Relaxed crystal structures

LiGa3 (Pm-3m), relaxed in r2SCAN:
{"group": "Pm-3m", "cell": {"a": 4}, "sites": [["Li", "1a", 0, 0, 0], ["Ga", "3c", 0, 0.5, 0.5]]}

LiGa (Fd-3m), relaxed in r2SCAN:
{"group": "Fd-3m", "origin": 1, "cell": {"a": 6.171}, "sites": [["Ga", "8a", 0, 0, 0], ["Li", "8b", 0.5, 0.5, 0.5]]}

Li2Ga (Cmcm), relaxed in r2SCAN:
{"group": "Cmcm", "cell": {"a": 4.487, "b": 9.476, "c": 4.307}, "sites": [["Ga", "4c", 0, 0.076, 0.25], ["Li", "4c", 0, 0.413, 0.25], ["Li", "4c", 0, 0.7606, 0.25]]}

LiGa (Pm-3m), relaxed in r2SCAN:
{"group": "Pm-3m", "cell": {"a": 3.101}, "sites": [["Ga", "1a", 0, 0, 0], ["Li", "1b", 0.5, 0.5, 0.5]]}

LiGa (P4/mmm), relaxed in r2SCAN:
{"group": "P4/mmm", "cell": {"a": 2.726, "c": 4.142}, "sites": [["Ga", "1a", 0, 0, 0], ["Li", "1d", 0.5, 0.5, 0.5]]}

LiGa2Al (P4/mmm), relaxed in r2SCAN:
{"group": "P4/mmm", "cell": {"a": 4.006, "c": 3.915}, "sites": [["Li", "1a", 0, 0, 0], ["Al", "1c", 0.5, 0.5, 0], ["Ga", "2e", 0, 0.5, 0.5]]}

LiNiGa2 (Fm-3m), relaxed in r2SCAN:
{"group": "Fm-3m", "cell": {"a": 5.839}, "sites": [["Ni", "4a", 0, 0, 0], ["Li", "4b", 0.5, 0.5, 0.5], ["Ga", "8c", 0.25, 0.25, 0.25]]}

Li3Ga2 (R-3m), relaxed in r2SCAN:
{"group": "R-3m", "cell": {"a": 4.331, "c": 13.758}, "sites": [["Li", "3a", 0, 0, 0], ["Li", "6c", 0, 0, 0.4039], ["Ga", "6c", 0, 0, 0.1988]]}

LiMgGa2 (P4/mmm), relaxed in LDA:
{"group": "P4/mmm", "cell": {"a": 3.958, "c": 4.076}, "sites": [["Li", "1a", 0, 0, 0], ["Mg", "1c", 0.5, 0.5, 0], ["Ga", "2e", 0, 0.5, 0.5]]}

LiZnGa2 (P4/mmm), relaxed in LDA:
{"group": "P4/mmm", "cell": {"a": 3.861, "c": 3.856}, "sites": [["Li", "1a", 0, 0, 0], ["Zn", "1c", 0.5, 0.5, 0], ["Ga", "2e", 0, 0.5, 0.5]]}

LiGa2Al3 (P4/mmm), relaxed in r2SCAN:
{"group": "P4/mmm", "cell": {"a": 2.838, "c": 11.959}, "sites": [["Li", "1a", 0, 0, 0], ["Ga", "2h", 0.5, 0.5, 0.1693], ["Al", "2g", 0, 0, 0.3339], ["Al", "1d", 0.5, 0.5, 0.5]]}

LiGa2Al2 (I4/mmm), relaxed in r2SCAN:
{"group": "I4/mmm", "cell": {"a": 2.828, "c": 20.065}, "sites": [["Li", "2a", 0, 0, 0], ["Ga", "4e", 0, 0, 0.3989], ["Al", "4e", 0, 0, 0.2004]]}

LiGa2Al2 (I4/mmm), relaxed in r2SCAN:
{"group": "I4/mmm", "cell": {"a": 4.068, "c": 11.197}, "sites": [["Li", "2a", 0, 0, 0], ["Al", "4d", 0, 0.5, 0.25], ["Ga", "4e", 0, 0, 0.3925]]}
